Relaxed point defects in YCoC6N6 (P63/mmc)

Each is one defect in a periodic cell, named by the atoms that it adds and removes. Nearby atoms may have rearranged, and its site needn't be the most stable one. Unless it was free, the lattice is the bulk crystal's, which may come from another functional.

One interstitial Zn atom (C36Co6N36Y6Zn), relaxed in LDA with the lattice free:
85
Lattice="10.8988 6.294 0 -0.0403 12.658 0 0 0 12.85" pbc="T T T"
Co 3.647 6.308 0.015
Co -0.003 12.644 0.007
Co 7.267 12.637 0.002
C 0.046 1.473 1.067
C 2.354 5.563 1.077
C 4.93 5.562 1.081
C 3.645 7.792 1.081
C 1.28 11.895 1.074
C 5.993 11.881 1.073
C 8.558 11.901 1.063
C 7.26 14.122 1.07
C 9.603 18.213 1.076
N 0.033 2.403 1.759
N 1.546 5.097 1.766
N 5.735 5.094 1.772
N 8.833 5.106 1.773
N 3.644 8.724 1.772
N 2.083 11.425 1.766
N 5.2 11.404 1.771
N 9.355 11.424 1.757
N 7.255 15.051 1.764
Zn 8.037 8.848 3.22
Y 3.636 10.519 3.223
Y 10.881 10.488 3.223
Y 7.245 16.847 3.223
N 0.033 2.403 4.686
N 1.545 5.097 4.68
N 5.734 5.093 4.674
N 8.832 5.106 4.673
N 3.644 8.724 4.674
N 2.082 11.424 4.679
N 5.2 11.404 4.675
N 9.355 11.423 4.689
N 7.256 15.05 4.682
C 0.046 1.473 5.379
C 2.354 5.563 5.368
C 4.929 5.562 5.365
C 3.645 7.792 5.365
C 1.28 11.894 5.372
C 5.993 11.881 5.373
C 8.558 11.9 5.383
C 7.261 14.121 5.376
C 9.603 18.213 5.37
Co 3.646 6.308 6.431
Co -0.003 12.644 6.439
Co 7.268 12.636 6.444
C 3.65 4.825 7.498
C 9.652 7.033 7.504
C 2.365 7.056 7.498
C 4.935 7.05 7.496
C 7.275 11.148 7.508
C -0.004 11.158 7.502
C 1.282 13.382 7.505
C 5.98 13.381 7.505
C 8.551 13.38 7.508
N 3.657 3.896 8.192
N 1.566 7.529 8.192
N 5.74 7.514 8.19
N 8.849 7.507 8.193
N 0.005 10.228 8.194
N 7.284 10.213 8.195
N 9.36 13.842 8.199
N 2.085 13.851 8.197
N 5.179 13.855 8.196
Y 0.019 8.436 9.648
Y 7.294 8.413 9.648
Y 3.63 14.761 9.648
N 3.658 3.896 11.104
N 1.566 7.528 11.104
N 5.74 7.515 11.106
N 8.849 7.507 11.103
N 0.005 10.228 11.102
N 7.285 10.214 11.101
N 9.359 13.842 11.097
N 2.085 13.852 11.099
N 5.178 13.854 11.1
C 3.651 4.824 11.798
C 9.652 7.032 11.792
C 2.366 7.056 11.798
C 4.935 7.051 11.8
C 7.276 11.148 11.788
C -0.004 11.158 11.794
C 1.282 13.383 11.791
C 5.98 13.381 11.79
C 8.551 13.381 11.788
